Relaxed structures: P21/c NdS2(100) on Pm-3m BaSnO3(100)

1 cell of NdS2(100) on 2 of BaSnO3(100), with [010] along [010]; the film is strained by +2.6% and +2.2% in the plane and −1.6% along its normal. The learned potential PET-MAD placed the film on the substrate, for up to three pairs of terminations. DFT then relaxed up to 6 Å on each side of the interface, with the rest of the substrate held and the rest of the film rigid, and the same atoms of each slab alone.

The interface (10 Ba, 12 Nd, 30 O, 24 S and 10 Sn atoms), relaxed in r2SCAN+rVV10:
86
Lattice="4.1233 0 0 0 8.2465 0 0 0 57.6" pbc="T T F"
O 2.059 2.06 7.29
O 2.059 6.183 7.29
Ba 0.001 4.122 7.415
Ba 0.001 8.245 7.415
Sn 2.061 2.059 9.329
Sn 2.061 6.183 9.329
O 0 2.06 9.351
O 2.062 4.122 9.351
O 0 6.183 9.351
O 2.062 8.245 9.351
O 2.061 2.062 11.4
Ba 4.121 4.12 11.429
O 2.061 6.185 11.4
Ba 4.121 8.244 11.429
O 2.062 0 13.463
O 0 2.062 13.463
Sn 2.062 2.062 13.463
O 2.062 4.123 13.463
O 0 6.185 13.463
Sn 2.062 6.185 13.463
Ba 0 0 15.525
O 2.062 2.062 15.525
Ba 0 4.123 15.525
O 2.062 6.185 15.525
O 2.062 0 17.587
O 0 2.062 17.587
Sn 2.062 2.062 17.587
O 2.062 4.123 17.587
O 0 6.185 17.587
Sn 2.062 6.185 17.587
Ba 0 0 19.648
O 2.062 2.062 19.648
Ba 0 4.123 19.648
O 2.062 6.185 19.648
O 0 2.079 21.706
Sn 2.062 2.053 21.711
O 2.062 4.121 21.736
O 0 6.163 21.706
Sn 2.062 6.189 21.71
O 2.062 8.244 21.656
Ba 0.001 4.118 23.719
Ba 4.123 8.244 23.731
O 2.062 1.936 23.78
O 2.06 6.301 23.776
O 2.065 4.116 25.458
O 0.003 1.783 25.85
Sn 2.061 6.097 25.846
O 4.122 6.454 25.842
Sn 2.065 2.138 25.854
O 2.063 8.242 26.16
Nd 0.027 8.238 27.599
S 2.07 2.171 28.319
S 2.057 6.053 28.302
Nd 0.011 4.121 29.5
S 0.793 8.208 30.845
S 3.836 1.718 31.211
S 3.665 6.516 31.178
S 2.084 4.166 31.338
Nd 1.893 2.097 33.374
Nd 1.508 6.221 33.375
S 3.832 4.1 34.081
S 3.691 8.222 34.081
S 1.764 2.047 36.234
S 1.636 6.17 36.236
Nd 3.955 4.053 36.941
Nd 3.568 8.177 36.942
S 1.305 0.168 39.12
S 2.099 4.29 39.122
S 0.042 1.859 39.163
S 3.363 5.981 39.165
Nd 1.893 2.1 41.343
Nd 1.508 6.223 41.345
S 3.832 4.103 42.05
S 3.691 8.225 42.051
S 1.764 2.05 44.204
S 1.636 6.173 44.205
Nd 3.955 4.056 44.911
Nd 3.568 8.18 44.911
S 1.293 0.119 47.154
S 0.067 1.843 47.209
S 2.11 4.24 47.155
S 3.335 5.966 47.209
Nd 1.946 2.045 49.407
Nd 1.455 6.168 49.41
S 3.901 3.99 50.218
S 3.622 8.111 50.217

The strained slab of P21/c NdS2(100) alone (12 Nd and 24 S atoms), relaxed in r2SCAN+rVV10:
36
Lattice="4.1233 0 0 0 8.2465 0 0 0 35.84" pbc="T T F"
S 1.853 2.119 6.926
S 1.306 6.242 6.926
Nd 4.002 3.926 7.782
Nd 3.28 8.05 7.781
S 1.12 0.057 9.909
S 2.04 4.18 9.91
S 4.037 1.814 9.974
S 3.245 5.938 9.974
Nd 1.773 1.995 12.152
Nd 1.388 6.118 12.153
S 3.712 3.998 12.859
S 3.571 8.12 12.859
S 1.643 1.944 15.012
S 1.516 6.068 15.014
Nd 3.834 3.951 15.719
Nd 3.447 8.075 15.72
S 1.184 0.066 17.899
S 4.044 1.757 17.941
S 1.979 4.188 17.9
S 3.242 5.878 17.944
Nd 1.773 1.998 20.122
Nd 1.388 6.121 20.123
S 3.712 4 20.829
S 3.571 8.122 20.829
S 1.643 1.947 22.982
S 1.516 6.071 22.984
Nd 3.834 3.954 23.689
Nd 3.447 8.077 23.69
S 1.173 0.017 25.933
S 1.99 4.138 25.934
S 4.069 1.74 25.987
S 3.215 5.864 25.988
Nd 1.825 1.942 28.185
Nd 1.335 6.066 28.188
S 3.781 3.887 28.996
S 3.502 8.008 28.995

The interface (10 Ba, 12 Nd, 30 O, 24 S and 10 Sn atoms), relaxed in r2SCAN+rVV10:
86
Lattice="4.1233 0 0 0 8.2465 0 0 0 57.6" pbc="T T F"
Sn 2.06 2.06 7.199
O 4.122 2.059 7.18
O 2.064 4.122 7.18
Sn 2.06 6.184 7.199
O 4.122 6.182 7.18
O 2.064 8.245 7.18
O 2.062 2.061 9.225
Ba 4.122 4.12 9.171
O 2.062 6.184 9.225
Ba 4.122 8.243 9.171
O 0.001 2.061 11.281
Sn 2.062 2.06 11.287
O 2.064 4.122 11.282
O 0.001 6.184 11.281
Sn 2.062 6.183 11.287
O 2.064 8.245 11.282
Ba 0 0 13.342
O 2.062 2.062 13.342
Ba 0 4.123 13.342
O 2.062 6.185 13.342
O 2.062 0 15.403
O 0 2.062 15.403
Sn 2.062 2.062 15.403
O 2.062 4.123 15.403
O 0 6.185 15.403
Sn 2.062 6.185 15.403
Ba 0 0 17.465
O 2.062 2.062 17.465
Ba 0 4.123 17.465
O 2.062 6.185 17.465
O 2.062 0 19.527
O 0 2.062 19.527
Sn 2.062 2.062 19.527
O 2.062 4.123 19.527
O 0 6.185 19.527
Sn 2.062 6.185 19.527
O 2.061 2.062 21.568
Ba 4.123 4.147 21.559
O 2.061 6.184 21.61
Ba 4.123 8.221 21.559
O 4.122 2.06 23.517
Sn 2.06 2.06 23.603
O 2.057 4.153 23.621
O 2.06 8.214 23.618
Sn 2.06 6.184 23.739
O 4.122 6.183 23.731
Ba 4.122 0.106 25.51
Ba 4.121 4.012 25.512
O 2.06 2.058 25.612
O 2.065 6.188 25.961
Nd 2.089 6.183 28.448
S 4.113 0.04 28.463
S 0.09 4.103 28.458
Nd 1.95 2.014 29.363
S 0.856 6.243 31.165
S 3.914 2.154 31.344
S 2.018 7.982 31.337
S 2.684 3.961 31.365
Nd 0.499 4.089 33.504
Nd 0.114 8.213 33.506
S 2.297 1.967 34.212
S 2.438 6.092 34.211
S 0.37 4.039 36.364
S 0.242 8.162 36.366
Nd 2.174 1.923 37.072
Nd 2.561 6.046 37.072
S 4.034 2.16 39.251
S 2.771 3.851 39.294
S 0.705 6.282 39.252
S 1.968 7.973 39.296
Nd 0.499 4.092 41.474
Nd 0.114 8.216 41.475
S 2.297 1.97 42.181
S 2.438 6.095 42.181
S 0.37 4.042 44.334
S 0.242 8.165 44.336
Nd 2.174 1.925 45.042
Nd 2.561 6.048 45.041
S 4.022 2.111 47.285
S 2.796 3.835 47.339
S 0.716 6.232 47.286
S 1.941 7.958 47.34
Nd 0.551 4.037 49.537
Nd 0.061 8.16 49.541
S 2.228 1.856 50.348
S 2.507 5.982 50.348
